Relaxed structures from a DFT study of CH3CH2I adsorbed on Ru(0001)

They can include metastable forms and reference structures, such as a clean host or a free molecule. Learned potentials proposed many of the starting structures, and made any amorphous part.

A slab (C2H5IRu64), relaxed in rev-vdW-DF2 with the first 32 atoms held:
72
Lattice="10.8425 0 0 -5.4212 9.3898 0 0 0 25" pbc="T T F"
Ru 0 1.565 6
Ru 2.711 1.565 6
Ru 5.421 1.565 6
Ru 8.132 1.565 6
Ru -1.355 3.912 6
Ru 1.355 3.912 6
Ru 4.066 3.912 6
Ru 6.777 3.912 6
Ru -2.711 6.26 6
Ru 0 6.26 6
Ru 2.711 6.26 6
Ru 5.421 6.26 6
Ru -4.066 8.607 6
Ru -1.355 8.607 6
Ru 1.355 8.607 6
Ru 4.066 8.607 6
Ru 1.355 0.783 8.138
Ru 4.066 0.783 8.138
Ru 6.777 0.783 8.138
Ru 9.487 0.783 8.138
Ru 0 3.13 8.138
Ru 2.711 3.13 8.138
Ru 5.421 3.13 8.138
Ru 8.132 3.13 8.138
Ru -1.355 5.477 8.138
Ru 1.355 5.477 8.138
Ru 4.066 5.477 8.138
Ru 6.777 5.477 8.138
Ru -2.711 7.825 8.138
Ru 0 7.825 8.138
Ru 2.711 7.825 8.138
Ru 5.421 7.825 8.138
Ru 0.006 1.561 10.27
Ru 2.72 1.562 10.277
Ru 5.429 1.56 10.266
Ru 8.137 1.559 10.268
Ru -1.345 3.911 10.267
Ru 1.363 3.902 10.274
Ru 4.073 3.909 10.266
Ru 6.781 3.907 10.268
Ru -2.699 6.256 10.264
Ru 0.003 6.254 10.268
Ru 2.721 6.253 10.263
Ru 5.425 6.254 10.268
Ru -4.06 8.601 10.272
Ru -1.354 8.611 10.268
Ru 1.359 8.606 10.265
Ru 4.073 8.604 10.271
Ru 1.359 0.78 12.333
Ru 4.065 0.797 12.332
Ru 6.786 0.793 12.332
Ru 9.489 0.782 12.331
Ru -0.003 3.11 12.33
Ru 2.726 3.117 12.331
Ru 5.421 3.127 12.335
Ru 8.135 3.128 12.329
Ru -1.397 5.444 12.336
Ru 4.083 5.472 12.328
Ru 6.781 5.478 12.33
Ru -2.724 7.826 12.325
Ru 2.757 7.847 12.313
Ru 5.424 7.816 12.333
Ru 1.365 5.457 12.365
Ru -0.013 7.835 12.364
I 0.508 6.578 14.685
H 2.973 7.691 15.022
H 6.803 0.285 15.137
C 2.151 7.748 15.753
C 1.679 9.141 16.057
H 7.929 0.327 16.505
H 2.358 7.119 16.628
H 0.834 9.154 16.76

A slab (C2H5IRu64), relaxed in rev-vdW-DF2 with the first 32 atoms held:
72
Lattice="10.8425 0 0 -5.4212 9.3898 0 0 0 25" pbc="T T F"
Ru 0 1.565 6
Ru 2.711 1.565 6
Ru 5.421 1.565 6
Ru 8.132 1.565 6
Ru -1.355 3.912 6
Ru 1.355 3.912 6
Ru 4.066 3.912 6
Ru 6.777 3.912 6
Ru -2.711 6.26 6
Ru 0 6.26 6
Ru 2.711 6.26 6
Ru 5.421 6.26 6
Ru -4.066 8.607 6
Ru -1.355 8.607 6
Ru 1.355 8.607 6
Ru 4.066 8.607 6
Ru 1.355 0.783 8.138
Ru 4.066 0.783 8.138
Ru 6.777 0.783 8.138
Ru 9.487 0.783 8.138
Ru 0 3.13 8.138
Ru 2.711 3.13 8.138
Ru 5.421 3.13 8.138
Ru 8.132 3.13 8.138
Ru -1.355 5.477 8.138
Ru 1.355 5.477 8.138
Ru 4.066 5.477 8.138
Ru 6.777 5.477 8.138
Ru -2.711 7.825 8.138
Ru 0 7.825 8.138
Ru 2.711 7.825 8.138
Ru 5.421 7.825 8.138
Ru 0.007 1.561 10.266
Ru 2.718 1.561 10.266
Ru 5.424 1.561 10.264
Ru 8.143 1.56 10.264
Ru -1.341 3.911 10.27
Ru 1.363 3.906 10.277
Ru 4.065 3.909 10.272
Ru 6.782 3.913 10.268
Ru -2.704 6.252 10.265
Ru 0.006 6.257 10.271
Ru 2.719 6.257 10.271
Ru 5.431 6.251 10.267
Ru -4.06 8.606 10.269
Ru -1.348 8.607 10.268
Ru 1.362 8.602 10.271
Ru 4.073 8.606 10.268
Ru 6.777 0.731 12.313
Ru 1.357 0.784 12.335
Ru 4.06 0.769 12.33
Ru 9.499 0.77 12.33
Ru 0.019 3.124 12.33
Ru 2.698 3.123 12.333
Ru -1.339 5.49 12.328
Ru 1.36 5.475 12.333
Ru 4.059 5.489 12.328
Ru 6.781 5.53 12.336
Ru -2.708 7.822 12.329
Ru 0.001 7.825 12.332
Ru 2.718 7.825 12.332
Ru 5.423 7.822 12.33
Ru 5.406 3.133 12.367
Ru 8.154 3.134 12.363
I 6.804 3.31 14.687
H 6.514 0.621 15.029
H 9.034 0.985 15.133
C 6.985 1.3 15.757
C 8.425 0.999 16.055
H 3.08 9.382 16.501
H 6.341 1.444 16.634
H 8.867 1.718 16.758

A slab (C2H5IRu64), relaxed in rev-vdW-DF2 with the first 32 atoms held:
72
Lattice="10.8425 0 0 -5.4212 9.3898 0 0 0 25" pbc="T T F"
Ru 0 1.565 6
Ru 2.711 1.565 6
Ru 5.421 1.565 6
Ru 8.132 1.565 6
Ru -1.355 3.912 6
Ru 1.355 3.912 6
Ru 4.066 3.912 6
Ru 6.777 3.912 6
Ru -2.711 6.26 6
Ru 0 6.26 6
Ru 2.711 6.26 6
Ru 5.421 6.26 6
Ru -4.066 8.607 6
Ru -1.355 8.607 6
Ru 1.355 8.607 6
Ru 4.066 8.607 6
Ru 1.355 0.783 8.138
Ru 4.066 0.783 8.138
Ru 6.777 0.783 8.138
Ru 9.487 0.783 8.138
Ru 0 3.13 8.138
Ru 2.711 3.13 8.138
Ru 5.421 3.13 8.138
Ru 8.132 3.13 8.138
Ru -1.355 5.477 8.138
Ru 1.355 5.477 8.138
Ru 4.066 5.477 8.138
Ru 6.777 5.477 8.138
Ru -2.711 7.825 8.138
Ru 0 7.825 8.138
Ru 2.711 7.825 8.138
Ru 5.421 7.825 8.138
Ru 0.01 1.559 10.27
Ru 2.713 1.557 10.264
Ru 5.432 1.558 10.267
Ru 8.133 1.562 10.266
Ru -1.348 3.906 10.271
Ru 1.361 3.909 10.272
Ru 4.075 3.913 10.265
Ru 6.788 3.917 10.271
Ru -2.706 6.258 10.277
Ru 0.009 6.257 10.271
Ru 2.72 6.254 10.27
Ru 5.428 6.256 10.265
Ru -4.059 8.604 10.265
Ru -1.353 8.597 10.274
Ru 1.358 8.608 10.268
Ru 4.074 8.602 10.269
Ru 1.345 0.778 12.33
Ru 6.824 0.753 12.335
Ru 9.488 0.781 12.33
Ru 0.003 3.123 12.333
Ru 2.673 3.149 12.313
Ru 8.154 3.131 12.326
Ru -1.351 5.475 12.333
Ru 1.361 5.478 12.332
Ru 4.064 5.488 12.331
Ru 6.785 5.492 12.333
Ru -2.72 7.811 12.334
Ru 0.01 7.806 12.329
Ru 2.713 7.825 12.33
Ru 5.424 7.823 12.335
Ru 4.064 0.763 12.367
Ru 5.439 3.14 12.364
I 4.923 1.881 14.689
H 2.452 2.979 15.033
H 4.024 4.976 15.138
C 3.276 3.044 15.761
C 3.738 4.441 16.061
H 2.909 5.01 16.515
H 3.077 2.415 16.638
H 4.589 4.461 16.757

A slab (C2H5IRu64), relaxed in rev-vdW-DF2 with the first 32 atoms held:
72
Lattice="10.8425 0 0 -5.4212 9.3898 0 0 0 25" pbc="T T F"
Ru 0 1.565 6
Ru 2.711 1.565 6
Ru 5.421 1.565 6
Ru 8.132 1.565 6
Ru -1.355 3.912 6
Ru 1.355 3.912 6
Ru 4.066 3.912 6
Ru 6.777 3.912 6
Ru -2.711 6.26 6
Ru 0 6.26 6
Ru 2.711 6.26 6
Ru 5.421 6.26 6
Ru -4.066 8.607 6
Ru -1.355 8.607 6
Ru 1.355 8.607 6
Ru 4.066 8.607 6
Ru 1.355 0.783 8.138
Ru 4.066 0.783 8.138
Ru 6.777 0.783 8.138
Ru 9.487 0.783 8.138
Ru 0 3.13 8.138
Ru 2.711 3.13 8.138
Ru 5.421 3.13 8.138
Ru 8.132 3.13 8.138
Ru -1.355 5.477 8.138
Ru 1.355 5.477 8.138
Ru 4.066 5.477 8.138
Ru 6.777 5.477 8.138
Ru -2.711 7.825 8.138
Ru 0 7.825 8.138
Ru 2.711 7.825 8.138
Ru 5.421 7.825 8.138
Ru 0.005 1.566 10.268
Ru 2.725 1.564 10.27
Ru 5.429 1.558 10.277
Ru 8.131 1.562 10.272
Ru -1.346 3.904 10.267
Ru 1.362 3.904 10.265
Ru 4.072 3.91 10.271
Ru 6.785 3.91 10.271
Ru -2.704 6.259 10.268
Ru 0.006 6.258 10.269
Ru 2.718 6.259 10.268
Ru 5.428 6.255 10.271
Ru -4.055 8.603 10.264
Ru -1.349 8.603 10.266
Ru 1.363 8.603 10.266
Ru 4.068 8.603 10.264
Ru 4.085 0.777 12.33
Ru 6.764 0.775 12.333
Ru 2.727 3.143 12.328
Ru 5.425 3.128 12.333
Ru 8.125 3.142 12.328
Ru 0.004 3.183 12.336
Ru -1.353 5.474 12.33
Ru 1.357 5.475 12.329
Ru 4.067 5.478 12.332
Ru 6.784 5.478 12.332
Ru -2.699 7.813 12.33
Ru 0.002 7.826 12.335
Ru 2.705 7.811 12.33
Ru 5.421 7.774 12.313
Ru 1.378 0.787 12.363
Ru 9.471 0.786 12.367
I 0.026 0.972 14.685
H 5.163 7.673 15.032
H -3.165 8.042 15.154
C 5.625 8.356 15.762
C -3.779 8.062 16.072
H -3.702 7.059 16.528
H 4.974 8.501 16.633
H -3.342 8.789 16.772

A slab (C2H5IRu64), relaxed in rev-vdW-DF2 with the first 32 atoms held:
72
Lattice="10.8425 0 0 -5.4212 9.3898 0 0 0 25" pbc="T T F"
Ru 0 1.565 6
Ru 2.711 1.565 6
Ru 5.421 1.565 6
Ru 8.132 1.565 6
Ru -1.355 3.912 6
Ru 1.355 3.912 6
Ru 4.066 3.912 6
Ru 6.777 3.912 6
Ru -2.711 6.26 6
Ru 0 6.26 6
Ru 2.711 6.26 6
Ru 5.421 6.26 6
Ru -4.066 8.607 6
Ru -1.355 8.607 6
Ru 1.355 8.607 6
Ru 4.066 8.607 6
Ru 1.355 0.783 8.138
Ru 4.066 0.783 8.138
Ru 6.777 0.783 8.138
Ru 9.487 0.783 8.138
Ru 0 3.13 8.138
Ru 2.711 3.13 8.138
Ru 5.421 3.13 8.138
Ru 8.132 3.13 8.138
Ru -1.355 5.477 8.138
Ru 1.355 5.477 8.138
Ru 4.066 5.477 8.138
Ru 6.777 5.477 8.138
Ru -2.711 7.825 8.138
Ru 0 7.825 8.138
Ru 2.711 7.825 8.138
Ru 5.421 7.825 8.138
Ru 0.003 1.559 10.268
Ru 2.721 1.558 10.263
Ru 5.426 1.559 10.268
Ru 8.144 1.562 10.264
Ru -1.354 3.916 10.268
Ru 1.359 3.911 10.265
Ru 4.073 3.909 10.271
Ru 6.783 3.906 10.272
Ru -2.701 6.257 10.277
Ru 0.007 6.255 10.266
Ru 2.716 6.254 10.268
Ru 5.427 6.256 10.27
Ru -4.058 8.597 10.273
Ru -1.348 8.604 10.266
Ru 1.36 8.602 10.268
Ru 4.076 8.606 10.267
Ru 9.446 0.75 12.336
Ru 4.084 0.777 12.328
Ru 6.781 0.783 12.33
Ru 5.424 3.121 12.333
Ru 8.118 3.131 12.326
Ru 2.757 3.152 12.313
Ru -1.355 5.492 12.332
Ru 1.365 5.488 12.331
Ru 4.069 5.477 12.331
Ru 6.781 5.474 12.333
Ru -2.695 7.812 12.331
Ru 0 7.822 12.335
Ru 2.714 7.823 12.329
Ru 5.418 7.804 12.33
Ru 1.366 0.762 12.365
Ru -0.013 3.141 12.364
I 0.52 1.886 14.687
H 2.998 2.974 15.02
H 1.431 4.975 15.142
C 2.178 3.038 15.753
C 1.722 4.435 16.061
H 2.557 4.999 16.511
H 2.379 2.404 16.626
H 0.876 4.456 16.764
